Relaxed structures from a DFT study of Zn on Ga's site in InGaZnO4 (P2/m)

They can include metastable forms and reference structures, such as a clean host or a free molecule. Learned potentials proposed many of the starting structures, and made any amorphous part.

A periodic cell (Ga23In24O96Zn25, charge +1, net moment 2 μB), relaxed in HSE06:
168
Lattice="-9.4983 3.2922 -8.6329 -2.0037 -9.8765 8.6329 -7.7547 6.5843 8.6329" pbc="T T T"
O -11.482 4.952 -5.45
O -8.595 3.295 -5.322
In -10.505 0.003 -4.352
In -10.508 3.291 -4.353
In -7.625 1.654 -4.311
O -6.618 0.004 -3.285
O -12.392 3.294 -3.313
O -9.559 -1.641 -3.196
O -9.562 1.646 -3.205
Ga -9.577 -1.64 -1.251
Zn -12.442 0.008 -1.323
Zn -6.789 0.02 -1.323
Ga -9.572 1.653 -1.262
Ga -3.747 1.777 -1.282
Zn -12.443 3.293 -1.326
Zn -6.697 3.308 -1.332
Ga -9.554 4.927 -1.255
Zn -12.445 6.581 -1.319
Ga -15.307 8.226 -1.24
O -4.752 0.135 -1.096
O -10.461 -3.289 -1.038
O -10.469 0.006 -1.037
O -10.471 3.291 -1.034
O -7.734 -1.644 -0.94
O -13.459 1.65 -0.926
O -7.735 1.674 -0.941
O -13.459 4.934 -0.925
O -9.543 -4.932 0.932
O -9.54 -1.644 0.936
O -3.836 -1.645 0.898
O -9.538 1.639 0.937
O -3.822 1.603 0.867
O -15.301 4.932 0.924
O -9.538 4.933 0.931
O -15.299 8.229 0.933
O -12.555 -3.288 1.044
O -6.773 -3.287 1.001
O -6.773 0.001 0.995
O -6.788 3.292 1.033
O -12.544 0.002 1.052
O -1.041 0.024 1.082
O -12.544 3.291 1.058
O -12.544 6.581 1.054
Ga -7.702 -4.942 1.243
Ga -1.947 -1.648 1.187
Ga -13.454 1.647 1.246
Ga -7.702 1.653 1.244
Ga -13.459 4.935 1.231
Zn -10.564 -6.582 1.321
Zn -10.568 -3.291 1.324
Ga -13.454 -1.64 1.254
Ga -7.703 -1.644 1.251
Zn -10.564 0.002 1.324
Zn -10.559 3.288 1.306
Zn -16.311 6.581 1.329
Zn -4.82 -3.272 1.393
Zn -4.822 -0.018 1.395
O -7.695 -4.922 3.182
O -13.455 -1.645 3.197
O -7.686 -1.643 3.183
O -1.971 -1.647 3.164
O -13.457 1.646 3.198
O -7.685 1.633 3.184
O -13.481 4.938 3.181
O -7.697 4.933 3.192
O -13.454 8.232 3.189
O -10.61 -3.292 3.31
O -4.853 -3.292 3.331
O -10.609 0.002 3.316
O -4.855 -0.001 3.332
O -16.34 3.292 3.332
O -10.596 3.28 3.298
O -4.848 3.281 3.303
O -16.334 6.584 3.327
O -10.595 6.593 3.297
In -6.755 -6.575 4.293
In -9.633 -4.935 4.314
In -3.876 -4.943 4.342
In -12.509 -3.295 4.314
In -6.756 -3.288 4.336
In -15.382 -1.648 4.316
In -9.632 -1.649 4.31
In -3.867 -1.646 4.335
In -12.508 -0.007 4.311
In -6.753 -0.001 4.342
In -15.378 1.64 4.329
In -9.618 1.643 4.298
In -3.879 1.652 4.342
In -12.502 3.296 4.266
In -6.75 3.29 4.314
In -15.377 4.94 4.334
In -9.629 4.935 4.302
In -12.502 6.581 4.262
O -8.643 -6.58 5.315
O -2.902 -6.594 5.325
O -14.405 -3.285 5.329
O -8.656 -3.29 5.318
O -2.891 -3.293 5.32
O -14.399 0 5.327
O -8.658 -0.005 5.318
O -8.656 3.284 5.312
O -5.806 -8.228 5.439
O -11.566 -4.946 5.432
O -5.803 -4.936 5.44
O -11.553 -1.654 5.44
O -5.798 -1.647 5.447
O -17.305 1.648 5.449
O -11.556 1.648 5.449
O -5.804 1.647 5.447
O -14.375 3.293 5.351
O -11.58 4.938 5.38
Zn -2.93 -6.565 7.313
Zn -8.695 -3.294 7.311
Zn -14.451 -0.017 7.309
Zn -8.673 -0.024 7.308
Zn -14.54 3.276 7.313
Zn -8.67 3.283 7.298
Zn -11.457 4.935 7.342
Zn -8.678 6.583 7.302
Ga -5.799 -4.898 7.388
Ga -11.547 -1.687 7.381
Ga -5.8 -1.639 7.397
Ga -11.498 1.515 7.359
Ga -17.319 1.64 7.394
Ga -5.803 1.644 7.398
O -12.506 3.154 7.546
O -6.717 -6.53 7.592
O -12.469 -3.31 7.597
O -6.718 -3.275 7.587
O -12.466 -0.056 7.597
O -18.211 -0.001 7.593
O -6.711 -0.001 7.584
O -6.704 3.286 7.592
O -3.941 -8.215 7.702
O -9.719 -4.934 7.694
O -3.962 -4.928 7.697
O -15.468 -1.654 7.714
O -9.712 -1.651 7.705
O -15.479 1.621 7.709
O -9.687 1.625 7.709
O -9.581 4.93 7.789
O -11.571 1.689 9.506
O -5.794 -4.936 9.568
O -11.539 -1.645 9.574
O -5.797 -1.644 9.567
O -8.791 -3.297 9.676
O -14.544 -0.001 9.679
O -8.797 -0.005 9.69
O -8.79 3.267 9.728
Ga -3.959 -8.23 9.875
Ga -9.704 -4.939 9.879
Zn -12.562 -3.297 9.94
Ga -9.7 -1.654 9.885
Ga -15.461 -1.65 9.868
Zn -12.568 -0.005 9.949
Ga -9.703 1.643 9.878
Zn -6.819 -6.582 9.952
Zn -6.815 -3.29 9.968
Zn -6.815 -0.001 9.972
O -9.694 -1.651 11.83
O -9.73 1.631 11.821
O -12.602 0.008 11.937
O -6.856 -3.293 11.954
In -11.62 -1.648 12.932
In -8.755 -3.298 12.958
In -8.756 -0.003 12.951
O -10.664 -3.297 13.95
O -7.807 -4.944 14.077

A periodic cell (Ga23In24O96Zn25, net moment 1 μB), relaxed in HSE06:
168
Lattice="-9.4983 3.2922 -8.6329 -2.0037 -9.8765 8.6329 -7.7547 6.5843 8.6329" pbc="T T T"
O -11.44 4.92 -5.448
O -8.616 3.294 -5.322
In -10.501 0.001 -4.263
In -7.632 1.65 -4.33
In -10.499 3.293 -4.264
O -6.662 0 -3.329
O -12.414 3.319 -3.279
O -9.551 -1.651 -3.185
O -9.524 1.648 -3.156
Zn -12.445 0.001 -1.299
Zn -6.726 0.018 -1.344
Ga -3.82 1.667 -1.263
Zn -12.439 3.297 -1.299
Zn -6.698 3.299 -1.334
Zn -12.436 6.582 -1.336
Ga -9.554 -1.645 -1.237
Ga -9.548 1.651 -1.219
Ga -9.55 4.94 -1.236
Ga -15.287 8.227 -1.248
O -4.759 0.041 -1.079
O -10.465 -3.291 -1.042
O -10.461 0.002 -1.037
O -10.459 3.297 -1.034
O -7.71 -1.64 -0.931
O -13.466 1.651 -0.924
O -7.707 1.658 -0.906
O -13.453 4.945 -0.917
O -3.79 -1.645 0.763
O -9.536 -4.937 0.924
O -9.539 -1.648 0.928
O -1.006 0.054 0.908
O -9.542 1.647 0.938
O -3.786 1.644 0.917
O -15.29 4.936 0.934
O -9.542 4.939 0.944
O -15.299 8.23 0.917
O -12.543 -3.287 1.041
O -6.783 -3.29 1.041
O -12.542 0.001 1.042
O -12.538 3.292 1.048
O -6.787 0.002 1.061
O -6.792 3.296 1.062
O -12.538 6.587 1.055
Ga -7.695 -4.935 1.238
Ga -13.459 -1.647 1.237
Ga -7.694 -1.646 1.242
Ga -13.456 1.647 1.243
Ga -13.45 4.942 1.242
Zn -10.569 -6.58 1.324
Zn -10.563 -3.296 1.316
Zn -4.79 -3.278 1.305
Zn -10.56 -0.003 1.329
Zn -4.79 -0.013 1.305
Ga -7.696 1.649 1.254
Zn -10.559 3.294 1.338
Zn -16.323 6.58 1.323
Zn -1.912 -1.647 1.387
O -7.699 -4.934 3.184
O -7.699 -1.65 3.187
O -13.453 -1.649 3.185
O -13.457 1.645 3.185
O -7.706 1.654 3.205
O -13.448 4.938 3.19
O -7.708 4.937 3.213
O -13.461 8.235 3.181
O -10.605 -3.294 3.306
O -4.838 -3.271 3.294
O -1.942 -1.645 3.329
O -10.602 -0.001 3.314
O -4.835 -0.022 3.294
O -16.363 3.294 3.3
O -10.601 3.293 3.328
O -4.857 3.285 3.312
O -16.376 6.589 3.309
O -10.601 6.581 3.326
In -6.757 -6.578 4.3
In -9.629 -4.939 4.307
In -3.877 -4.932 4.297
In -12.504 -3.297 4.305
In -6.746 -3.29 4.303
In -9.628 -1.651 4.312
In -15.38 -1.649 4.305
In -12.508 -0.007 4.306
In -6.745 -0.005 4.296
In -15.386 1.645 4.305
In -9.63 1.642 4.338
In -3.873 1.641 4.301
In -12.512 3.287 4.314
In -6.753 3.289 4.335
In -15.388 4.941 4.297
In -9.63 4.937 4.325
In -12.513 6.591 4.307
In -3.87 -1.646 4.364
O -8.655 -6.583 5.311
O -2.898 -6.574 5.308
O -14.401 -3.294 5.31
O -8.648 -3.297 5.312
O -14.407 -0.001 5.312
O -8.642 -0.012 5.311
O -14.418 3.296 5.304
O -5.822 -8.22 5.423
O -11.551 -4.932 5.449
O -5.804 -4.933 5.43
O -2.919 -3.319 5.353
O -11.557 -1.652 5.436
O -5.805 -1.648 5.444
O -11.57 1.636 5.426
O -5.797 1.628 5.433
O -17.308 1.658 5.436
O -8.659 3.297 5.359
O -11.576 4.94 5.456
Zn -2.944 -6.556 7.296
Zn -8.697 -3.303 7.3
Zn -14.447 -0.005 7.299
Zn -8.694 -0.035 7.298
Zn -14.476 3.286 7.29
Ga -5.812 -4.932 7.378
Ga -11.557 -1.656 7.383
Ga -5.808 -1.648 7.392
Ga -11.572 1.625 7.372
Ga -5.788 1.634 7.38
Ga -17.298 1.654 7.383
Zn -8.649 3.191 7.363
Ga -11.691 4.94 7.396
Zn -8.652 6.68 7.365
O -12.509 3.253 7.55
O -9.753 4.936 7.472
O -3.99 -8.18 7.649
O -6.729 -6.569 7.584
O -12.467 -3.297 7.594
O -6.721 -3.291 7.588
O -18.183 0.002 7.557
O -12.474 -0.017 7.587
O -6.715 -0.001 7.593
O -6.677 3.282 7.557
O -9.716 -4.94 7.709
O -3.976 -4.932 7.714
O -15.452 -1.651 7.704
O -9.718 -1.667 7.699
O -15.462 1.641 7.697
O -9.738 1.59 7.653
O -11.541 1.65 9.548
O -8.762 3.237 9.538
O -5.803 -4.938 9.569
O -11.548 -1.649 9.565
O -5.8 -1.65 9.562
O -8.8 -3.297 9.688
O -14.545 0.002 9.675
O -8.803 -0.015 9.679
Ga -3.945 -8.23 9.872
Ga -9.705 -4.94 9.895
Ga -9.711 -1.656 9.887
Ga -15.458 -1.644 9.868
Zn -12.563 0.003 9.949
Zn -6.82 0.002 9.944
Ga -9.697 1.643 9.87
Zn -6.814 -6.589 9.954
Zn -12.566 -3.29 9.966
Zn -6.821 -3.294 9.959
O -9.716 -1.658 11.837
O -9.698 1.666 11.815
O -6.867 -3.293 11.947
O -12.605 0.002 11.938
In -8.76 0.005 12.935
In -8.761 -3.293 12.971
In -11.638 -1.644 12.967
O -10.666 -3.3 13.994
O -7.799 -4.942 14.07

A periodic cell (Ga23In24O96Zn25, charge -1), relaxed in HSE06:
168
Lattice="-9.4983 3.2922 -8.6329 -2.0037 -9.8765 8.6329 -7.7547 6.5843 8.6329" pbc="T T T"
O -11.45 4.944 -5.437
O -8.599 3.293 -5.315
In -10.507 0.008 -4.311
In -7.629 1.646 -4.319
In -10.506 3.286 -4.308
O -6.663 0.001 -3.316
O -12.411 3.312 -3.292
O -9.556 -1.642 -3.189
O -9.533 1.646 -3.168
Zn -12.443 0.003 -1.315
Zn -6.692 0.005 -1.326
Ga -3.811 1.658 -1.257
Zn -12.439 3.298 -1.313
Zn -6.697 3.294 -1.325
Zn -12.44 6.584 -1.326
Ga -9.551 -1.645 -1.246
Ga -9.549 1.65 -1.235
Ga -9.552 4.936 -1.241
Ga -15.299 8.231 -1.247
O -4.728 0.031 -1.082
O -10.462 -3.29 -1.044
O -10.46 0.001 -1.03
O -10.461 3.293 -1.038
O -7.709 -1.646 -0.931
O -13.464 1.651 -0.922
O -7.708 1.65 -0.913
O -13.458 4.943 -0.924
O -3.879 -1.649 0.836
O -9.535 -4.935 0.926
O -9.539 -1.649 0.932
O -9.545 1.654 0.938
O -3.788 1.651 0.934
O -15.288 4.934 0.925
O -9.543 4.94 0.931
O -15.296 8.23 0.929
O -12.541 -3.274 1.044
O -6.793 -3.298 1.042
O -12.542 0.006 1.046
O -6.797 0.002 1.05
O -0.989 0.091 0.968
O -12.535 3.295 1.046
O -12.536 6.586 1.049
O -6.796 3.298 1.057
Ga -7.699 -4.939 1.241
Ga -13.457 -1.64 1.24
Ga -7.694 -1.649 1.239
Ga -13.455 1.652 1.242
Ga -13.451 4.941 1.245
Zn -10.572 -6.579 1.324
Zn -10.563 -3.297 1.317
Zn -4.8 -3.287 1.315
Zn -1.94 -1.647 1.255
Zn -10.557 0 1.32
Zn -4.801 -0.009 1.314
Ga -7.701 1.646 1.25
Zn -16.325 6.579 1.321
Zn -10.558 3.299 1.355
O -7.701 -4.939 3.19
O -7.697 -1.653 3.187
O -13.456 -1.644 3.188
O -7.701 1.643 3.194
O -13.458 1.65 3.185
O -13.461 4.939 3.186
O -7.715 4.938 3.217
O -13.456 8.228 3.188
O -10.605 -3.296 3.309
O -4.85 -3.291 3.31
O -1.945 -1.645 3.282
O -10.601 -0.003 3.307
O -4.848 -0.005 3.309
O -16.363 3.297 3.301
O -10.599 3.301 3.337
O -4.86 3.291 3.313
O -16.36 6.587 3.313
O -10.599 6.572 3.338
In -6.755 -6.584 4.304
In -9.631 -4.942 4.316
In -3.877 -4.937 4.307
In -12.507 -3.296 4.314
In -6.748 -3.293 4.311
In -9.627 -1.651 4.307
In -15.384 -1.645 4.31
In -3.861 -1.646 4.321
In -12.507 -0.003 4.303
In -6.746 -0.004 4.306
In -15.386 1.649 4.307
In -9.627 1.643 4.331
In -3.877 1.646 4.311
In -12.51 3.295 4.326
In -6.758 3.29 4.333
In -15.387 4.942 4.307
In -12.51 6.582 4.327
In -9.64 4.937 4.419
O -8.651 -6.585 5.32
O -2.9 -6.575 5.316
O -14.406 -3.286 5.319
O -8.65 -3.297 5.316
O -2.913 -3.311 5.341
O -14.407 0.002 5.312
O -8.645 -0.018 5.31
O -14.422 3.293 5.31
O -8.642 3.265 5.343
O -5.818 -8.214 5.427
O -11.557 -4.94 5.443
O -5.808 -4.939 5.439
O -11.557 -1.65 5.434
O -5.8 -1.65 5.442
O -11.57 1.627 5.421
O -5.799 1.635 5.438
O -17.304 1.659 5.435
O -11.605 4.937 5.445
Zn -2.946 -6.572 7.303
Zn -8.7 -3.302 7.305
Zn -14.449 -0.002 7.301
Zn -8.698 -0.017 7.3
Zn -14.446 3.289 7.302
Ga -5.811 -4.935 7.383
Ga -11.559 -1.656 7.383
Ga -5.806 -1.645 7.385
Ga -17.305 1.646 7.384
Ga -11.566 1.631 7.372
Ga -5.801 1.648 7.386
Zn -8.706 3.283 7.378
Ga -11.57 4.937 7.44
Zn -8.706 6.592 7.38
O -12.482 3.258 7.544
O -9.725 4.938 7.55
O -6.726 -6.572 7.594
O -12.468 -3.298 7.582
O -6.72 -3.29 7.589
O -18.194 0.001 7.56
O -12.474 -0.017 7.586
O -6.716 -0.001 7.587
O -6.692 3.292 7.56
O -3.985 -8.19 7.663
O -9.717 -4.942 7.697
O -3.972 -4.929 7.71
O -9.72 -1.663 7.696
O -15.459 -1.648 7.705
O -15.463 1.643 7.694
O -9.735 1.602 7.655
O -5.802 -4.933 9.569
O -11.551 -1.657 9.565
O -5.8 -1.646 9.562
O -11.543 1.639 9.56
O -8.745 3.199 9.595
O -8.802 -3.302 9.682
O -14.545 -0.001 9.68
O -8.8 -0.023 9.67
Ga -3.944 -8.222 9.874
Ga -9.712 -4.941 9.912
Ga -9.712 -1.657 9.884
Ga -15.46 -1.647 9.876
Zn -6.822 0.006 9.945
Ga -9.696 1.636 9.871
Zn -6.815 -6.588 9.956
Zn -12.564 -3.298 9.989
Zn -6.822 -3.29 9.957
Zn -12.562 -0.001 9.952
O -9.71 -1.648 11.827
O -9.706 1.646 11.824
O -6.867 -3.288 11.944
O -12.605 -0.002 11.941
In -8.761 0.005 12.942
In -8.765 -3.291 12.967
In -11.634 -1.648 12.967
O -10.647 -3.269 13.978
O -7.797 -4.937 14.068

A periodic cell (Ga23In24O96Zn25, charge +1, net moment 2 μB), relaxed in DD-r2SCAN (24.7% exact exchange):
168
Lattice="-9.4467 3.2725 -8.5453 -1.9887 -9.8174 8.5453 -7.7065 6.545 8.5453" pbc="T T T"
O -11.422 4.922 -5.396
O -8.549 3.275 -5.272
In -10.448 0.003 -4.312
In -7.583 1.643 -4.27
In -10.45 3.271 -4.311
O -6.583 0.004 -3.258
O -12.317 3.277 -3.267
O -9.507 -1.631 -3.163
O -9.511 1.635 -3.171
Zn -12.368 0.007 -1.293
Zn -6.763 0.018 -1.311
Ga -3.722 1.773 -1.26
Zn -12.369 3.274 -1.296
Zn -6.656 3.288 -1.312
Zn -12.372 6.545 -1.295
Ga -9.528 -1.63 -1.235
Ga -9.52 1.643 -1.244
Ga -9.501 4.897 -1.237
Ga -15.222 8.178 -1.222
O -4.73 0.133 -1.118
O -10.401 -3.27 -1.021
O -10.407 0.005 -1.02
O -10.409 3.27 -1.018
O -7.696 -1.634 -0.932
O -13.384 1.639 -0.917
O -7.692 1.666 -0.934
O -13.384 4.907 -0.917
O -3.8 1.583 0.848
O -9.484 -4.902 0.924
O -9.48 -1.636 0.93
O -3.82 -1.635 0.873
O -9.478 1.627 0.928
O -15.213 4.904 0.914
O -9.48 4.904 0.922
O -15.21 8.182 0.924
O -12.484 -3.27 1.031
O -6.724 -3.267 0.981
O -12.471 0.001 1.034
O -6.724 0 0.975
O -12.471 3.271 1.04
O -6.747 3.271 1.02
O -12.472 6.544 1.036
O -1.039 0.022 1.072
Ga -7.653 -4.91 1.224
Ga -13.374 -1.631 1.237
Ga -7.651 -1.634 1.23
Ga -1.939 -1.638 1.172
Ga -13.374 1.637 1.226
Ga -7.651 1.64 1.224
Ga -13.38 4.908 1.209
Zn -10.507 -6.542 1.298
Zn -10.508 -3.272 1.303
Zn -10.502 0.001 1.302
Zn -10.497 3.267 1.282
Zn -16.222 6.544 1.303
Zn -4.789 -3.251 1.395
Zn -4.791 -0.021 1.396
O -7.647 -4.889 3.147
O -7.636 -1.634 3.148
O -1.969 -1.636 3.129
O -7.636 1.619 3.148
O -13.402 4.909 3.138
O -13.376 -1.636 3.162
O -13.377 1.634 3.159
O -7.65 4.903 3.154
O -13.374 8.186 3.151
O -10.548 -3.273 3.272
O -4.823 -3.27 3.311
O -10.548 0.001 3.278
O -4.824 -0.003 3.312
O -16.249 3.273 3.29
O -10.533 3.258 3.256
O -4.817 3.259 3.267
O -16.244 6.545 3.285
O -10.533 6.556 3.256
In -6.714 -6.535 4.249
In -12.429 3.277 4.215
In -12.429 6.542 4.212
In -9.576 -4.907 4.269
In -3.853 -4.914 4.31
In -12.436 -3.276 4.271
In -6.717 -3.268 4.299
In -15.292 -1.638 4.272
In -9.575 -1.639 4.262
In -3.843 -1.636 4.313
In -12.434 -0.007 4.269
In -6.714 -0.001 4.305
In -15.289 1.632 4.281
In -9.562 1.633 4.252
In -3.856 1.643 4.31
In -6.71 3.271 4.267
In -15.288 4.911 4.283
In -9.574 4.905 4.253
O -2.883 -6.557 5.277
O -8.591 -6.541 5.262
O -14.319 -3.262 5.281
O -8.607 -3.27 5.269
O -2.868 -3.276 5.278
O -14.315 0.001 5.275
O -8.61 -0.006 5.268
O -14.291 3.275 5.291
O -8.605 3.264 5.257
O -11.513 4.909 5.32
O -5.772 -8.181 5.388
O -11.498 -4.917 5.379
O -5.772 -4.909 5.393
O -11.485 -1.644 5.387
O -5.768 -1.637 5.404
O -17.205 1.639 5.395
O -11.49 1.641 5.397
O -5.773 1.64 5.399
Zn -2.907 -6.526 7.249
Zn -8.642 -3.275 7.245
Zn -14.363 -0.016 7.241
Zn -8.619 -0.026 7.242
Zn -14.467 3.259 7.236
Zn -8.615 3.262 7.227
Zn -8.623 6.546 7.232
Ga -5.767 -4.869 7.324
Ga -11.48 -1.679 7.312
Ga -5.768 -1.629 7.337
Ga -11.425 1.499 7.291
Ga -17.219 1.63 7.323
Ga -5.771 1.637 7.332
Zn -11.379 4.907 7.265
O -12.436 3.138 7.433
O -6.677 -6.492 7.521
O -12.394 -3.291 7.523
O -6.679 -3.257 7.518
O -12.392 -0.057 7.519
O -18.104 0 7.52
O -6.671 0 7.515
O -6.665 3.269 7.521
O -3.913 -8.167 7.623
O -9.661 -4.906 7.615
O -3.938 -4.901 7.619
O -15.379 -1.641 7.634
O -9.655 -1.642 7.626
O -15.389 1.611 7.629
O -9.625 1.616 7.627
O -9.517 4.901 7.706
O -11.503 1.688 9.396
O -5.756 -4.909 9.473
O -11.469 -1.633 9.475
O -5.759 -1.634 9.47
O -8.738 -3.277 9.573
O -14.454 0.002 9.576
O -8.747 -0.004 9.587
O -8.741 3.248 9.628
Ga -3.935 -8.182 9.772
Zn -6.775 -6.549 9.845
Ga -9.642 -4.911 9.771
Zn -12.487 -3.276 9.829
Ga -15.366 -1.636 9.76
Ga -9.64 -1.644 9.777
Zn -12.491 0.001 9.841
Ga -9.647 1.634 9.773
Zn -6.775 -3.271 9.858
Zn -6.778 0.001 9.86
O -9.634 -1.641 11.706
O -9.676 1.621 11.698
O -6.812 -3.273 11.828
O -12.524 0.012 11.813
In -8.701 -3.278 12.824
In -11.55 -1.638 12.799
In -8.702 -0.003 12.817
O -10.598 -3.277 13.808
O -7.758 -4.914 13.936

A periodic cell (Ga23In24O96Zn25, net moment 1 μB), relaxed in DD-r2SCAN (24.7% exact exchange):
168
Lattice="-9.4467 3.2725 -8.5453 -1.9887 -9.8174 8.5453 -7.7065 6.545 8.5453" pbc="T T T"
O -11.374 4.888 -5.398
O -8.571 3.275 -5.273
In -7.59 1.64 -4.288
In -10.441 0 -4.215
In -10.439 3.274 -4.216
O -6.625 -0.001 -3.294
O -9.496 -1.643 -3.15
O -12.344 3.302 -3.239
O -9.468 1.638 -3.12
Zn -12.371 0 -1.275
Zn -6.685 0.017 -1.324
Zn -12.365 3.278 -1.275
Zn -6.658 3.278 -1.313
Zn -12.362 6.543 -1.316
Ga -9.5 -1.636 -1.219
Ga -9.494 1.64 -1.2
Ga -3.8 1.657 -1.246
Ga -9.497 4.911 -1.217
Ga -15.2 8.179 -1.233
O -4.731 0.041 -1.071
O -10.404 -3.272 -1.029
O -10.399 0.001 -1.024
O -10.397 3.277 -1.02
O -7.666 -1.631 -0.923
O -13.389 1.64 -0.917
O -7.662 1.648 -0.898
O -13.377 4.916 -0.909
O -3.762 -1.636 0.752
O -9.479 -4.91 0.915
O -9.481 -1.639 0.919
O -1.004 0.047 0.891
O -9.483 1.636 0.928
O -3.762 1.632 0.906
O -15.201 4.91 0.924
O -9.484 4.911 0.934
O -15.208 8.182 0.907
O -12.47 -3.27 1.026
O -6.742 -3.271 1.026
O -12.468 0 1.026
O -6.744 0 1.045
O -12.466 3.273 1.031
O -6.751 3.276 1.045
O -12.466 6.549 1.039
Ga -7.648 -4.906 1.219
Ga -13.378 -1.639 1.217
Ga -7.647 -1.637 1.222
Ga -13.375 1.637 1.223
Ga -7.647 1.638 1.234
Ga -13.37 4.914 1.223
Zn -10.511 -6.543 1.302
Zn -10.503 -3.278 1.293
Zn -4.762 -3.254 1.286
Zn -10.499 -0.004 1.307
Zn -4.762 -0.017 1.286
Zn -10.499 3.273 1.313
Zn -16.231 6.545 1.3
Zn -1.903 -1.636 1.381
O -7.653 -4.904 3.148
O -13.373 -1.639 3.147
O -13.376 1.635 3.148
O -13.382 8.186 3.145
O -7.653 -1.641 3.151
O -7.659 1.644 3.166
O -13.367 4.909 3.153
O -7.659 4.908 3.172
O -10.541 -3.275 3.268
O -4.808 -3.249 3.259
O -1.93 -1.635 3.304
O -10.538 -0.001 3.275
O -4.804 -0.024 3.259
O -16.266 3.275 3.26
O -10.539 3.272 3.287
O -4.826 3.264 3.272
O -10.539 6.544 3.284
O -16.282 6.55 3.27
In -15.296 4.912 4.249
In -6.715 -6.539 4.255
In -9.571 -4.909 4.262
In -3.852 -4.902 4.252
In -12.43 -3.278 4.259
In -6.705 -3.27 4.259
In -15.289 -1.639 4.258
In -9.57 -1.641 4.268
In -3.846 -1.636 4.328
In -12.433 -0.007 4.261
In -6.703 -0.005 4.25
In -15.294 1.636 4.258
In -9.572 1.632 4.291
In -3.849 1.63 4.256
In -12.437 3.268 4.269
In -6.711 3.27 4.287
In -9.57 4.909 4.27
In -12.438 6.552 4.262
O -8.603 -6.544 5.26
O -2.878 -6.534 5.256
O -14.315 -3.274 5.258
O -8.596 -3.278 5.262
O -2.9 -3.302 5.306
O -14.321 0 5.259
O -8.589 -0.011 5.26
O -14.332 3.277 5.251
O -8.606 3.278 5.302
O -5.786 -8.171 5.369
O -11.482 -4.901 5.397
O -5.768 -4.904 5.378
O -11.488 -1.642 5.383
O -5.773 -1.637 5.393
O -17.205 1.649 5.381
O -11.501 1.627 5.372
O -5.762 1.619 5.379
O -11.502 4.911 5.4
Zn -2.922 -6.516 7.228
Zn -8.642 -3.283 7.234
Zn -14.358 -0.004 7.231
Zn -8.638 -0.034 7.232
Zn -14.387 3.266 7.223
Ga -5.776 -4.903 7.308
Ga -11.489 -1.645 7.313
Ga -5.774 -1.638 7.324
Ga -17.196 1.644 7.311
Ga -11.504 1.616 7.301
Ga -5.752 1.624 7.31
Zn -8.589 3.167 7.287
Ga -11.625 4.91 7.323
Zn -8.591 6.647 7.289
O -9.688 4.907 7.371
O -6.687 -6.53 7.511
O -12.392 -3.276 7.52
O -6.678 -3.272 7.515
O -18.072 0.002 7.48
O -12.399 -0.016 7.511
O -6.673 0 7.52
O -12.434 3.234 7.47
O -6.633 3.264 7.481
O -3.965 -8.13 7.569
O -9.657 -4.911 7.63
O -3.951 -4.904 7.635
O -9.66 -1.656 7.619
O -15.361 -1.641 7.623
O -15.371 1.632 7.617
O -9.68 1.581 7.572
O -11.47 1.643 9.45
O -8.712 3.225 9.433
O -5.764 -4.909 9.472
O -11.476 -1.636 9.466
O -5.761 -1.638 9.465
O -8.744 -3.276 9.582
O -14.457 0.002 9.572
O -8.75 -0.011 9.574
Ga -3.918 -8.184 9.764
Zn -6.772 -6.551 9.842
Ga -9.642 -4.91 9.784
Zn -6.779 -3.274 9.847
Ga -15.363 -1.634 9.761
Ga -9.649 -1.644 9.777
Zn -12.488 0.005 9.837
Zn -6.779 0.004 9.832
Ga -9.637 1.638 9.761
Zn -12.491 -3.269 9.852
O -9.653 -1.646 11.71
O -9.635 1.659 11.69
O -6.821 -3.273 11.819
O -12.527 0.003 11.811
In -8.704 -3.272 12.835
In -11.564 -1.634 12.832
In -8.704 0.005 12.799
O -10.598 -3.28 13.848
O -7.748 -4.912 13.926
